Relaxed structures from a DFT study of Cu(acac)2 adsorbed on bare Cu(111)

They can include metastable forms and reference structures, such as a clean host or a free molecule. Learned potentials proposed many of the starting structures, and made any amorphous part.

A slab (C10Cu109H14O4, net moment 0.3 μB), relaxed in r2SCAN+rVV10 with the first 54 atoms held:
137
Lattice="13.0813 0 0 -6.5407 11.3288 0 0 0 30" pbc="T T F"
Cu 2.907 0 5
Cu 7.267 0 5
Cu 11.628 0 5
Cu 0.727 1.259 5
Cu 5.087 1.259 5
Cu 9.448 1.259 5
Cu -1.454 2.518 5
Cu 2.907 2.518 5
Cu 7.267 2.518 5
Cu 0.727 3.776 5
Cu 5.087 3.776 5
Cu 9.448 3.776 5
Cu -1.454 5.035 5
Cu 2.907 5.035 5
Cu 7.267 5.035 5
Cu -3.634 6.294 5
Cu 0.727 6.294 5
Cu 5.087 6.294 5
Cu -1.454 7.553 5
Cu 2.907 7.553 5
Cu 7.267 7.553 5
Cu -3.634 8.811 5
Cu 0.727 8.811 5
Cu 5.087 8.811 5
Cu -5.814 10.07 5
Cu -1.454 10.07 5
Cu 2.907 10.07 5
Cu 1.454 0 7.056
Cu 5.814 0 7.056
Cu 10.174 0 7.056
Cu -0.727 1.259 7.056
Cu 3.634 1.259 7.056
Cu 7.994 1.259 7.056
Cu 1.454 2.518 7.056
Cu 5.814 2.518 7.056
Cu 10.174 2.518 7.056
Cu -0.727 3.776 7.056
Cu 3.634 3.776 7.056
Cu 7.994 3.776 7.056
Cu -2.907 5.035 7.056
Cu 1.454 5.035 7.056
Cu 5.814 5.035 7.056
Cu -0.727 6.294 7.056
Cu 3.634 6.294 7.056
Cu 7.994 6.294 7.056
Cu -2.907 7.553 7.056
Cu 1.454 7.553 7.056
Cu 5.814 7.553 7.056
Cu -5.087 8.811 7.056
Cu -0.727 8.811 7.056
Cu 3.634 8.811 7.056
Cu -2.907 10.07 7.056
Cu 1.454 10.07 7.056
Cu 5.814 10.07 7.056
Cu 2.166 1.25 9.083
Cu 6.531 1.242 9.094
Cu 10.892 1.24 9.091
Cu -0.002 2.519 9.118
Cu 4.354 2.506 9.086
Cu 8.707 2.498 9.087
Cu 6.537 3.761 9.086
Cu 10.89 3.759 9.085
Cu -0.005 5.017 9.095
Cu 4.337 5.019 9.129
Cu 8.725 5.038 9.127
Cu -2.204 6.295 9.15
Cu 2.19 6.268 9.117
Cu 6.537 6.276 9.089
Cu -0.015 7.544 9.099
Cu 4.363 7.539 9.089
Cu 8.72 7.519 9.125
Cu -2.178 8.786 9.117
Cu 2.174 8.796 9.087
Cu 6.538 8.798 9.089
Cu -4.372 10.058 9.081
Cu -0.006 10.06 9.093
Cu 4.354 10.054 9.095
Cu -2.191 11.317 9.088
Cu 2.17 11.312 9.093
Cu 6.528 11.315 9.088
Cu 2.167 3.788 9.164
Cu 0.714 1.219 11.116
Cu 5.082 1.232 11.136
Cu 9.429 1.226 11.133
Cu 2.914 2.469 11.094
Cu 7.254 2.487 11.134
Cu 11.59 2.465 11.128
Cu 5.093 3.734 11.122
Cu 9.42 3.727 11.102
Cu -1.482 4.979 11.087
Cu 7.228 5.001 11.122
Cu 0.733 6.292 11.08
Cu 5.1 6.291 11.126
Cu 7.237 7.544 11.124
Cu 2.92 7.559 11.101
Cu -3.656 8.81 11.091
Cu 0.744 8.82 11.124
Cu 5.083 8.803 11.136
Cu -1.455 10.072 11.118
Cu 2.905 10.061 11.135
Cu 7.253 10.052 11.132
Cu -3.645 11.305 11.12
Cu 0.719 11.314 11.141
Cu 5.077 11.303 11.138
Cu 0.673 3.749 11.211
Cu -1.42 7.543 11.208
Cu 2.945 5.033 11.318
Cu 9.391 6.255 11.313
Cu -0.368 5.642 13.227
O 0.718 3.974 13.429
O -1.457 7.311 13.413
C 2.846 5.039 13.587
C -3.586 6.249 13.582
C 1.971 3.924 13.677
C -2.71 7.364 13.666
H -2.671 9.507 13.738
H 1.934 1.781 13.751
H 3.886 4.828 13.818
H 8.456 6.461 13.813
H 3.561 2.491 13.984
H 7.908 4.175 13.987
C 9.939 4.928 13.976
C 2.401 6.36 13.98
H 4.433 7.114 13.993
H -4.297 8.798 13.982
O -1.95 4.576 14.055
O 1.21 6.714 14.055
C 2.495 2.613 14.181
H 9.185 2.939 14.164
H 3.155 8.349 14.174
C -3.23 8.675 14.172
C 8.883 3.954 14.423
C 3.457 7.333 14.429
H 2.341 2.598 15.266
H -3.068 8.692 15.256
H 8.802 4.014 15.513
H 3.539 7.27 15.519

A slab (C10Cu109H14O4, net moment 0.3 μB), relaxed in r2SCAN+rVV10 with the first 54 atoms held:
137
Lattice="13.0813 0 0 -6.5407 11.3288 0 0 0 30" pbc="T T F"
Cu 2.907 0 5
Cu 7.267 0 5
Cu 11.628 0 5
Cu 0.727 1.259 5
Cu 5.087 1.259 5
Cu 9.448 1.259 5
Cu -1.454 2.518 5
Cu 2.907 2.518 5
Cu 7.267 2.518 5
Cu 0.727 3.776 5
Cu 5.087 3.776 5
Cu 9.448 3.776 5
Cu -1.454 5.035 5
Cu 2.907 5.035 5
Cu 7.267 5.035 5
Cu -3.634 6.294 5
Cu 0.727 6.294 5
Cu 5.087 6.294 5
Cu -1.454 7.553 5
Cu 2.907 7.553 5
Cu 7.267 7.553 5
Cu -3.634 8.811 5
Cu 0.727 8.811 5
Cu 5.087 8.811 5
Cu -5.814 10.07 5
Cu -1.454 10.07 5
Cu 2.907 10.07 5
Cu 1.454 0 7.056
Cu 5.814 0 7.056
Cu 10.174 0 7.056
Cu -0.727 1.259 7.056
Cu 3.634 1.259 7.056
Cu 7.994 1.259 7.056
Cu 1.454 2.518 7.056
Cu 5.814 2.518 7.056
Cu 10.174 2.518 7.056
Cu -0.727 3.776 7.056
Cu 3.634 3.776 7.056
Cu 7.994 3.776 7.056
Cu -2.907 5.035 7.056
Cu 1.454 5.035 7.056
Cu 5.814 5.035 7.056
Cu -0.727 6.294 7.056
Cu 3.634 6.294 7.056
Cu 7.994 6.294 7.056
Cu -2.907 7.553 7.056
Cu 1.454 7.553 7.056
Cu 5.814 7.553 7.056
Cu -5.087 8.811 7.056
Cu -0.727 8.811 7.056
Cu 3.634 8.811 7.056
Cu -2.907 10.07 7.056
Cu 1.454 10.07 7.056
Cu 5.814 10.07 7.056
Cu 2.174 1.25 9.08
Cu 6.536 1.24 9.088
Cu 10.89 1.245 9.085
Cu -0.008 2.511 9.082
Cu 4.35 2.501 9.088
Cu 8.724 2.517 9.129
Cu 2.176 3.768 9.087
Cu 6.529 3.753 9.089
Cu -0.022 5.025 9.117
Cu 4.354 5.02 9.095
Cu 8.716 5.001 9.116
Cu -2.186 6.276 9.095
Cu 2.178 6.28 9.092
Cu 6.535 6.278 9.086
Cu -0.003 7.541 9.085
Cu 4.357 7.539 9.094
Cu 8.714 7.548 9.099
Cu -2.192 8.82 9.15
Cu 2.181 8.8 9.086
Cu 6.53 8.797 9.091
Cu -4.362 10.042 9.115
Cu -0.026 10.056 9.126
Cu 4.356 10.056 9.092
Cu -2.173 11.301 9.124
Cu 2.172 11.311 9.085
Cu 6.534 11.319 9.087
Cu 10.875 3.781 9.162
Cu 2.885 0 11.088
Cu 7.284 -0.001 11.124
Cu 0.718 1.237 11.118
Cu 9.447 1.214 11.121
Cu 5.077 1.264 11.122
Cu 2.896 2.502 11.13
Cu 7.231 2.486 11.126
Cu 11.633 2.468 11.091
Cu 0.734 3.748 11.113
Cu 5.064 3.757 11.135
Cu 2.901 5.011 11.137
Cu 7.222 5.009 11.099
Cu 0.759 6.281 11.13
Cu 5.064 6.271 11.134
Cu 9.415 6.27 11.079
Cu -1.423 7.531 11.087
Cu 2.912 7.533 11.134
Cu 7.219 7.523 11.121
Cu 0.752 8.791 11.101
Cu 5.071 8.791 11.139
Cu 2.907 10.047 11.132
Cu 7.233 10.052 11.114
Cu 5.079 11.3 11.132
Cu -1.434 5.05 11.209
Cu -3.674 8.76 11.207
Cu 9.399 3.726 11.315
Cu -1.424 10.082 11.312
Cu -2.554 6.903 13.226
O -1.655 5.129 13.434
O -3.454 8.68 13.418
C 9.439 3.818 13.586
C -1.469 9.993 13.582
C -2.239 4.018 13.674
C -2.873 9.792 13.663
H -4.753 10.821 13.739
H 9.102 2.812 13.814
H -0.36 2.988 13.755
H -1.133 11 13.81
H 3.211 0.559 13.938
H 11.296 1.921 13.941
H 6.848 3.483 13.983
C 8.517 4.864 13.978
C -0.548 8.949 13.976
H 1.122 10.33 13.979
O 8.805 6.073 14.051
O -0.837 7.74 14.055
C -1.366 2.903 14.167
H 6.419 5.207 14.176
H 1.552 8.607 14.167
C -3.749 10.904 14.157
C 7.146 4.435 14.426
C 0.825 9.378 14.421
H -3.826 10.799 15.245
H -1.294 3.002 15.256
H 7.161 4.324 15.515
H 0.814 9.485 15.51

A slab (C10Cu109H14O4, net moment 0.3 μB), relaxed in r2SCAN+rVV10 with the first 54 atoms held:
137
Lattice="13.0813 0 0 -6.5407 11.3288 0 0 0 30" pbc="T T F"
Cu 2.907 0 5
Cu 7.267 0 5
Cu 11.628 0 5
Cu 0.727 1.259 5
Cu 5.087 1.259 5
Cu 9.448 1.259 5
Cu -1.454 2.518 5
Cu 2.907 2.518 5
Cu 7.267 2.518 5
Cu 0.727 3.776 5
Cu 5.087 3.776 5
Cu 9.448 3.776 5
Cu -1.454 5.035 5
Cu 2.907 5.035 5
Cu 7.267 5.035 5
Cu -3.634 6.294 5
Cu 0.727 6.294 5
Cu 5.087 6.294 5
Cu -1.454 7.553 5
Cu 2.907 7.553 5
Cu 7.267 7.553 5
Cu -3.634 8.811 5
Cu 0.727 8.811 5
Cu 5.087 8.811 5
Cu -5.814 10.07 5
Cu -1.454 10.07 5
Cu 2.907 10.07 5
Cu 1.454 0 7.056
Cu 5.814 0 7.056
Cu 10.174 0 7.056
Cu -0.727 1.259 7.056
Cu 3.634 1.259 7.056
Cu 7.994 1.259 7.056
Cu 1.454 2.518 7.056
Cu 5.814 2.518 7.056
Cu 10.174 2.518 7.056
Cu -0.727 3.776 7.056
Cu 3.634 3.776 7.056
Cu 7.994 3.776 7.056
Cu -2.907 5.035 7.056
Cu 1.454 5.035 7.056
Cu 5.814 5.035 7.056
Cu -0.727 6.294 7.056
Cu 3.634 6.294 7.056
Cu 7.994 6.294 7.056
Cu -2.907 7.553 7.056
Cu 1.454 7.553 7.056
Cu 5.814 7.553 7.056
Cu -5.087 8.811 7.056
Cu -0.727 8.811 7.056
Cu 3.634 8.811 7.056
Cu -2.907 10.07 7.056
Cu 1.454 10.07 7.056
Cu 5.814 10.07 7.056
Cu 2.174 1.248 9.086
Cu 6.527 1.239 9.087
Cu 10.899 1.261 9.119
Cu 4.357 2.502 9.085
Cu 8.71 2.501 9.085
Cu 2.156 3.761 9.129
Cu 6.545 3.779 9.127
Cu 10.896 3.759 9.095
Cu 0.01 5.009 9.116
Cu 4.357 5.017 9.089
Cu -2.196 6.286 9.099
Cu 2.183 6.28 9.089
Cu 6.539 6.26 9.124
Cu -0.007 7.538 9.086
Cu 4.358 7.54 9.089
Cu 8.723 7.528 9.117
Cu -2.187 8.802 9.093
Cu 2.174 8.796 9.095
Cu 6.53 8.8 9.081
Cu -4.371 10.058 9.088
Cu -0.01 10.053 9.093
Cu 4.348 10.057 9.088
Cu -2.19 11.312 9.094
Cu 2.171 11.31 9.092
Cu 6.527 11.32 9.083
Cu -0.013 2.53 9.164
Cu 8.697 5.037 9.15
Cu 0.734 1.211 11.094
Cu 5.073 1.228 11.133
Cu 9.411 1.206 11.128
Cu 2.913 2.475 11.122
Cu 7.24 2.468 11.102
Cu 5.048 3.742 11.122
Cu 9.42 3.72 11.087
Cu -1.448 5.034 11.079
Cu 2.92 5.033 11.126
Cu 0.74 6.302 11.1
Cu 5.057 6.286 11.123
Cu 2.903 7.545 11.136
Cu -1.437 7.562 11.124
Cu 7.244 7.552 11.09
Cu -3.635 8.813 11.118
Cu 0.724 8.802 11.135
Cu 5.073 8.794 11.132
Cu 2.896 10.044 11.138
Cu 7.256 10.047 11.12
Cu -1.461 10.056 11.141
Cu -3.639 11.303 11.136
Cu 0.709 11.296 11.133
Cu 5.075 11.29 11.116
Cu 11.575 2.491 11.212
Cu -3.601 6.285 11.209
Cu 0.765 3.777 11.317
Cu 7.211 4.995 11.312
Cu 10.532 4.386 13.228
O -1.453 2.725 13.429
O 9.435 6.051 13.413
C 0.668 3.806 13.587
C 7.312 4.975 13.582
H -0.221 0.541 13.75
C -0.199 2.684 13.676
C 8.181 6.096 13.664
H 8.208 8.239 13.736
H 1.71 3.602 13.817
H 6.271 5.181 13.812
H 1.402 1.262 13.977
H 5.734 2.897 13.996
C 7.764 3.658 13.975
C 0.214 5.124 13.977
H 2.243 5.888 13.998
H 6.585 7.522 13.973
H 7.017 1.664 14.146
O 8.958 3.312 14.055
O -0.98 5.47 14.051
C 0.336 1.377 14.178
H 0.958 7.118 14.155
C 7.652 7.405 14.167
C 6.715 2.675 14.42
C 1.262 6.107 14.424
H 0.186 1.359 15.263
H 7.808 7.423 15.252
H 6.645 2.72 15.511
H 1.334 6.057 15.515

A slab (C10Cu109H14O4, net moment 0.3 μB), relaxed in r2SCAN+rVV10 with the first 54 atoms held:
137
Lattice="13.0813 0 0 -6.5407 11.3288 0 0 0 30" pbc="T T F"
Cu 2.907 0 5
Cu 7.267 0 5
Cu 11.628 0 5
Cu 0.727 1.259 5
Cu 5.087 1.259 5
Cu 9.448 1.259 5
Cu -1.454 2.518 5
Cu 2.907 2.518 5
Cu 7.267 2.518 5
Cu 0.727 3.776 5
Cu 5.087 3.776 5
Cu 9.448 3.776 5
Cu -1.454 5.035 5
Cu 2.907 5.035 5
Cu 7.267 5.035 5
Cu -3.634 6.294 5
Cu 0.727 6.294 5
Cu 5.087 6.294 5
Cu -1.454 7.553 5
Cu 2.907 7.553 5
Cu 7.267 7.553 5
Cu -3.634 8.811 5
Cu 0.727 8.811 5
Cu 5.087 8.811 5
Cu -5.814 10.07 5
Cu -1.454 10.07 5
Cu 2.907 10.07 5
Cu 1.454 0 7.056
Cu 5.814 0 7.056
Cu 10.174 0 7.056
Cu -0.727 1.259 7.056
Cu 3.634 1.259 7.056
Cu 7.994 1.259 7.056
Cu 1.454 2.518 7.056
Cu 5.814 2.518 7.056
Cu 10.174 2.518 7.056
Cu -0.727 3.776 7.056
Cu 3.634 3.776 7.056
Cu 7.994 3.776 7.056
Cu -2.907 5.035 7.056
Cu 1.454 5.035 7.056
Cu 5.814 5.035 7.056
Cu -0.727 6.294 7.056
Cu 3.634 6.294 7.056
Cu 7.994 6.294 7.056
Cu -2.907 7.553 7.056
Cu 1.454 7.553 7.056
Cu 5.814 7.553 7.056
Cu -5.087 8.811 7.056
Cu -0.727 8.811 7.056
Cu 3.634 8.811 7.056
Cu -2.907 10.07 7.056
Cu 1.454 10.07 7.056
Cu 5.814 10.07 7.056
Cu 0 0.005 9.126
Cu 2.151 1.241 9.125
Cu 6.536 1.241 9.089
Cu 10.892 1.241 9.084
Cu 4.356 2.502 9.081
Cu 8.723 2.517 9.119
Cu 2.158 3.765 9.118
Cu 6.54 3.76 9.084
Cu 10.888 3.764 9.095
Cu 0.001 5.018 9.099
Cu 4.356 5.019 9.089
Cu -2.207 6.29 9.116
Cu 2.175 6.283 9.093
Cu 6.534 6.283 9.086
Cu -0.009 7.539 9.086
Cu 4.351 7.536 9.094
Cu 8.72 7.525 9.128
Cu -2.193 8.807 9.089
Cu 2.171 8.794 9.093
Cu 6.529 8.8 9.085
Cu 4.35 10.048 9.086
Cu -4.374 10.058 9.089
Cu -0.01 10.056 9.095
Cu -2.19 11.32 9.089
Cu 2.169 11.312 9.092
Cu 0.013 2.498 9.15
Cu 8.738 5.031 9.164
Cu 5.079 1.238 11.132
Cu 9.42 1.202 11.129
Cu 2.917 2.497 11.091
Cu 7.24 2.488 11.117
Cu 11.591 2.467 11.087
Cu 5.073 3.755 11.12
Cu -1.456 5.039 11.079
Cu 2.909 5.035 11.119
Cu 7.223 5.018 11.095
Cu 0.727 6.312 11.124
Cu 5.067 6.276 11.135
Cu 2.899 7.539 11.141
Cu 7.228 7.536 11.121
Cu -1.452 7.568 11.099
Cu -3.642 8.823 11.126
Cu 0.72 8.805 11.135
Cu 5.068 8.784 11.133
Cu 2.887 10.038 11.133
Cu 7.257 10.018 11.121
Cu -1.458 10.063 11.136
Cu -3.626 11.299 11.123
Cu 0.71 11.307 11.138
Cu 5.057 11.28 11.101
Cu 9.45 3.719 11.213
Cu 0.703 3.799 11.21
Cu 0.718 1.189 11.311
Cu -3.65 6.329 11.316
Cu -1.469 3.762 13.229
O 0.52 3.631 13.416
O 9.626 3.896 13.433
C 0.633 1.253 13.582
C -3.561 6.275 13.587
C 1.178 2.562 13.665
H 3.031 3.64 13.733
H 7.115 3.896 13.746
C 8.972 4.967 13.677
H 1.327 0.45 13.811
H 8.829 7.08 13.816
C 12.346 0.995 13.974
H 3.205 1.876 13.977
H 6.948 5.663 13.982
C -2.191 6.53 13.976
H -2.521 8.672 13.99
H 6.139 10.182 13.986
O 11.455 1.862 14.052
O -1.301 5.662 14.05
C 2.578 2.748 14.168
C 7.57 4.789 14.178
H -0.82 8.157 14.164
H 4.437 10.694 14.161
C -1.853 7.927 14.424
C 5.47 10.926 14.421
H 2.517 2.897 15.252
H 7.628 4.644 15.263
H -1.943 7.967 15.514
H 5.56 10.885 15.511

The free adsorbate (C10CuH14O4, net moment 1 μB), relaxed in r2SCAN+rVV10:
29
C10CuH14O4
Cu 0 0 0.036
C 3.79 1.798 0.065
C 2.759 0.705 0.04
O 1.553 1.105 0.066
C 3.166 -0.632 -0.006
C 2.276 -1.71 -0.021
C 2.807 -3.115 -0.07
O 1.009 -1.618 0.003
H 3.612 2.475 -0.772
H 3.667 2.383 0.978
H 4.806 1.412 0.015
H 4.225 -0.843 -0.028
H 3.894 -3.148 -0.088
H 2.411 -3.615 -0.956
H 2.438 -3.667 0.797
C -2.807 3.115 -0.078
C -2.275 1.71 -0.027
O -1.009 1.617 0
C -3.166 0.632 -0.012
C -2.759 -0.705 0.036
C -3.79 -1.798 0.06
O -1.553 -1.105 0.065
H -2.439 3.668 0.788
H -2.41 3.613 -0.964
H -3.893 3.148 -0.098
H -4.225 0.843 -0.036
H -4.805 -1.412 0.007
H -3.669 -2.381 0.975
H -3.61 -2.476 -0.775

A slab (C10Cu109H14O4), relaxed in rev-vdW-DF2 with the first 54 atoms held:
137
Lattice="13.2553 0 0 -6.6277 11.4794 0 0 0 30.399" pbc="T T F"
Cu 2.946 0 5.066
Cu 7.364 0 5.066
Cu 11.783 0 5.066
Cu 0.737 1.276 5.066
Cu 5.155 1.276 5.066
Cu 9.574 1.276 5.066
Cu -1.473 2.551 5.066
Cu 2.946 2.551 5.066
Cu 7.364 2.551 5.066
Cu 0.737 3.826 5.066
Cu 5.155 3.826 5.066
Cu 9.574 3.826 5.066
Cu -1.473 5.102 5.066
Cu 2.946 5.102 5.066
Cu 7.364 5.102 5.066
Cu -3.682 6.378 5.066
Cu 0.737 6.378 5.066
Cu 5.155 6.378 5.066
Cu -1.473 7.654 5.066
Cu 2.946 7.654 5.066
Cu 7.364 7.654 5.066
Cu -3.682 8.928 5.066
Cu 0.737 8.928 5.066
Cu 5.155 8.928 5.066
Cu -5.891 10.204 5.066
Cu -1.473 10.204 5.066
Cu 2.946 10.204 5.066
Cu 1.473 0 7.15
Cu 5.891 0 7.15
Cu 10.309 0 7.15
Cu -0.737 1.276 7.15
Cu 3.682 1.276 7.15
Cu 8.1 1.276 7.15
Cu 1.473 2.551 7.15
Cu 5.891 2.551 7.15
Cu 10.309 2.551 7.15
Cu -0.737 3.826 7.15
Cu 3.682 3.826 7.15
Cu 8.1 3.826 7.15
Cu -2.946 5.102 7.15
Cu 1.473 5.102 7.15
Cu 5.891 5.102 7.15
Cu -0.737 6.378 7.15
Cu 3.682 6.378 7.15
Cu 8.1 6.378 7.15
Cu -2.946 7.654 7.15
Cu 1.473 7.654 7.15
Cu 5.891 7.654 7.15
Cu -5.155 8.928 7.15
Cu -0.737 8.928 7.15
Cu 3.682 8.928 7.15
Cu -2.946 10.204 7.15
Cu 1.473 10.204 7.15
Cu 5.891 10.204 7.15
Cu 2.193 1.262 9.201
Cu 6.615 1.255 9.214
Cu 11.034 1.253 9.211
Cu -0.005 2.547 9.235
Cu 4.41 2.536 9.204
Cu 8.82 2.527 9.205
Cu 6.62 3.808 9.204
Cu 11.033 3.807 9.205
Cu -0.008 5.082 9.214
Cu 8.838 5.102 9.248
Cu 2.215 6.346 9.238
Cu 6.621 6.355 9.208
Cu -0.016 7.639 9.217
Cu 4.418 7.635 9.207
Cu 8.833 7.612 9.244
Cu -2.21 8.899 9.232
Cu 2.2 8.91 9.205
Cu 6.623 8.911 9.208
Cu -4.432 10.188 9.199
Cu -0.009 10.19 9.212
Cu 4.409 10.184 9.215
Cu -2.222 11.463 9.208
Cu 2.197 11.458 9.213
Cu 6.613 11.461 9.209
Cu 2.194 3.837 9.282
Cu 4.389 5.082 9.251
Cu -2.237 6.373 9.27
Cu 2.947 2.499 11.236
Cu 9.542 3.77 11.248
Cu -1.506 5.042 11.24
Cu 0.738 6.367 11.233
Cu 2.954 7.651 11.247
Cu -3.708 8.917 11.232
Cu 0.72 1.23 11.265
Cu 5.143 1.243 11.286
Cu 9.551 1.236 11.283
Cu 7.346 2.514 11.282
Cu 11.741 2.492 11.277
Cu 0.677 3.792 11.345
Cu 5.154 3.778 11.272
Cu 7.321 5.06 11.271
Cu 5.163 6.367 11.276
Cu -1.444 7.637 11.344
Cu 7.332 7.636 11.273
Cu 0.749 8.928 11.273
Cu 5.147 8.911 11.285
Cu -1.48 10.196 11.268
Cu 2.939 10.186 11.285
Cu 7.347 10.178 11.282
Cu -3.698 11.449 11.271
Cu 5.141 11.446 11.288
Cu 0.723 11.457 11.291
Cu 2.976 5.095 11.485
Cu 9.515 6.327 11.48
Cu -0.381 5.713 13.411
O 0.718 4.037 13.614
O -1.48 7.392 13.6
C 2.855 5.111 13.774
C -3.619 6.322 13.77
C 1.975 3.993 13.875
C -2.737 7.439 13.865
H 1.936 1.84 13.974
H 3.901 4.893 14.01
H 8.591 6.541 14.005
H -2.697 9.592 13.962
H 3.572 2.558 14.211
H 8.028 4.242 14.177
C 10.072 4.996 14.183
C 2.418 6.437 14.184
H 4.46 7.193 14.18
H -4.332 8.875 14.21
O -1.99 4.629 14.264
O 1.225 6.804 14.263
C 2.497 2.683 14.401
H 9.308 3.005 14.44
H 3.179 8.429 14.445
C -3.255 8.749 14.393
C 9 4.037 14.649
C 3.488 7.396 14.652
H 2.337 2.677 15.494
H -3.088 8.757 15.484
H 8.888 4.145 15.741
H 3.602 7.286 15.744

A slab (C10Cu109H14O4, net moment 1 μB), relaxed in vdW-DF2 with the first 54 atoms held:
137
Lattice="13.7917 0 0 -6.8958 11.9439 0 0 0 31.629" pbc="T T F"
Cu 3.065 0 5.271
Cu 7.662 0 5.271
Cu 12.259 0 5.271
Cu 0.766 1.327 5.271
Cu 5.363 1.327 5.271
Cu 9.961 1.327 5.271
Cu -1.533 2.655 5.271
Cu 3.065 2.655 5.271
Cu 7.662 2.655 5.271
Cu 0.767 3.981 5.271
Cu 5.363 3.981 5.271
Cu 9.961 3.981 5.271
Cu -1.533 5.308 5.271
Cu 3.065 5.308 5.271
Cu 7.662 5.308 5.271
Cu -3.831 6.636 5.271
Cu 0.766 6.636 5.271
Cu 5.363 6.636 5.271
Cu -1.533 7.963 5.271
Cu 3.065 7.963 5.271
Cu 7.662 7.963 5.271
Cu -3.831 9.289 5.271
Cu 0.767 9.289 5.271
Cu 5.363 9.289 5.271
Cu -6.13 10.617 5.271
Cu -1.533 10.617 5.271
Cu 3.065 10.617 5.271
Cu 1.533 0 7.439
Cu 6.13 0 7.439
Cu 10.726 0 7.439
Cu -0.766 1.327 7.439
Cu 3.831 1.327 7.439
Cu 8.428 1.327 7.439
Cu 1.533 2.655 7.439
Cu 6.13 2.655 7.439
Cu 10.726 2.655 7.439
Cu -0.766 3.981 7.439
Cu 3.831 3.981 7.439
Cu 8.428 3.981 7.439
Cu -3.065 5.308 7.439
Cu 1.533 5.308 7.439
Cu 6.13 5.308 7.439
Cu -0.767 6.636 7.439
Cu 3.831 6.636 7.439
Cu 8.428 6.636 7.439
Cu -3.065 7.963 7.439
Cu 1.533 7.963 7.439
Cu 6.13 7.963 7.439
Cu -5.363 9.289 7.439
Cu -0.767 9.289 7.439
Cu 3.831 9.289 7.439
Cu -3.065 10.617 7.439
Cu 1.533 10.617 7.439
Cu 6.13 10.617 7.439
Cu 2.28 1.299 9.583
Cu 6.879 1.297 9.589
Cu 11.477 1.298 9.59
Cu -0.017 2.626 9.592
Cu 4.585 2.627 9.586
Cu 9.176 2.622 9.583
Cu 2.282 3.956 9.594
Cu 6.881 3.954 9.587
Cu 11.48 3.953 9.589
Cu -0.016 5.281 9.592
Cu 4.581 5.28 9.591
Cu 9.178 5.283 9.589
Cu -2.317 6.607 9.598
Cu 2.282 6.604 9.592
Cu 6.881 6.608 9.587
Cu -0.014 7.936 9.592
Cu 4.585 7.934 9.584
Cu 9.178 7.932 9.589
Cu -2.313 9.261 9.588
Cu 2.281 9.264 9.585
Cu 6.882 9.262 9.588
Cu -4.615 10.591 9.583
Cu -0.016 10.589 9.59
Cu 4.581 10.589 9.589
Cu -2.315 11.918 9.587
Cu 2.281 11.916 9.588
Cu 6.878 11.915 9.588
Cu 0.743 1.281 11.745
Cu 9.935 1.283 11.748
Cu 3.045 2.607 11.727
Cu 7.636 2.611 11.747
Cu 0.739 3.936 11.749
Cu 9.932 3.934 11.721
Cu 7.633 5.266 11.749
Cu 5.345 6.594 11.748
Cu -1.552 7.924 11.748
Cu 3.045 7.926 11.72
Cu 5.342 9.249 11.747
Cu -3.859 9.252 11.727
Cu -1.557 10.579 11.745
Cu 3.042 10.577 11.748
Cu -3.856 11.902 11.745
Cu 5.34 1.285 11.753
Cu 12.232 2.607 11.753
Cu 5.343 3.937 11.752
Cu -1.553 5.264 11.752
Cu 3.05 5.265 11.762
Cu 0.738 6.594 11.752
Cu 9.928 6.595 11.762
Cu 7.635 7.922 11.753
Cu 0.746 9.253 11.753
Cu 7.638 10.574 11.753
Cu 0.742 11.903 11.754
Cu 5.34 11.9 11.754
H 2.077 2.148 14.649
H 9.698 3.409 14.636
H 3.368 8.534 14.65
H -2.788 9.788 14.657
Cu -0.358 5.967 15
O 0.704 4.29 15.067
O -1.983 4.838 15.079
O 1.266 7.097 15.088
O -1.421 7.644 15.064
C 1.979 4.218 15.227
C 10.604 5.264 15.237
C 2.471 6.67 15.238
C -2.695 7.717 15.228
H 3.612 2.775 15.303
H 8.541 4.567 15.342
C 2.861 5.316 15.279
C -3.577 6.618 15.284
H 4.535 7.368 15.323
H -4.328 9.16 15.301
C 2.527 2.808 15.394
C 9.556 4.175 15.403
H 3.914 5.104 15.407
H 9.162 6.829 15.418
C 3.52 7.759 15.404
C -3.242 9.126 15.396
H 2.24 2.432 16.38
H 9.696 3.692 16.374
H 3.393 8.228 16.384
H -2.96 9.498 16.386

The free adsorbate (C10CuH14O4, net moment 1 μB), relaxed in rev-vdW-DF2:
29
C10CuH14O4
Cu 0.001 0.003 -0.002
C 3.244 0.788 2.585
C 2.492 0.227 1.403
O 1.254 0.543 1.358
C 3.163 -0.573 0.465
C 2.549 -1.139 -0.662
C 3.359 -1.987 -1.611
O 1.319 -1.005 -0.982
H 4.301 0.498 2.584
H 3.165 1.885 2.576
H 2.77 0.439 3.514
H 4.223 -0.765 0.622
H 4.406 -2.076 -1.301
H 3.311 -1.549 -2.619
H 2.91 -2.989 -1.675
C -3.359 1.986 1.612
C -2.549 1.141 0.661
O -1.317 1.011 0.978
C -3.164 0.572 -0.465
C -2.492 -0.225 -1.404
C -3.244 -0.789 -2.584
O -1.253 -0.537 -1.362
H -3.305 1.55 2.62
H -2.915 2.99 1.672
H -4.408 2.07 1.306
H -4.224 0.761 -0.619
H -4.301 -0.5 -2.583
H -3.164 -1.886 -2.574
H -2.771 -0.442 -3.514

The free adsorbate (C10CuH14O4, net moment 1 μB), relaxed in vdW-DF2:
29
C10CuH14O4
Cu 0.001 0.003 -0.002
C 3.303 0.785 2.605
C 2.535 0.224 1.417
O 1.291 0.55 1.383
C 3.198 -0.58 0.471
C 2.592 -1.151 -0.663
C 3.419 -2.004 -1.614
O 1.357 -1.023 -0.997
H 4.35 0.486 2.597
H 3.237 1.875 2.593
H 2.835 0.442 3.53
H 4.25 -0.773 0.627
H 4.457 -2.088 -1.296
H 3.38 -1.568 -2.614
H 2.978 -3.001 -1.679
C -3.419 2.003 1.614
C -2.592 1.153 0.662
O -1.355 1.028 0.993
C -3.199 0.579 -0.471
C -2.534 -0.223 -1.418
C -3.304 -0.786 -2.604
O -1.29 -0.545 -1.386
H -3.375 1.569 2.615
H -2.983 3.002 1.676
H -4.459 2.081 1.3
H -4.251 0.768 -0.625
H -4.351 -0.488 -2.595
H -3.236 -1.876 -2.59
H -2.837 -0.445 -3.53
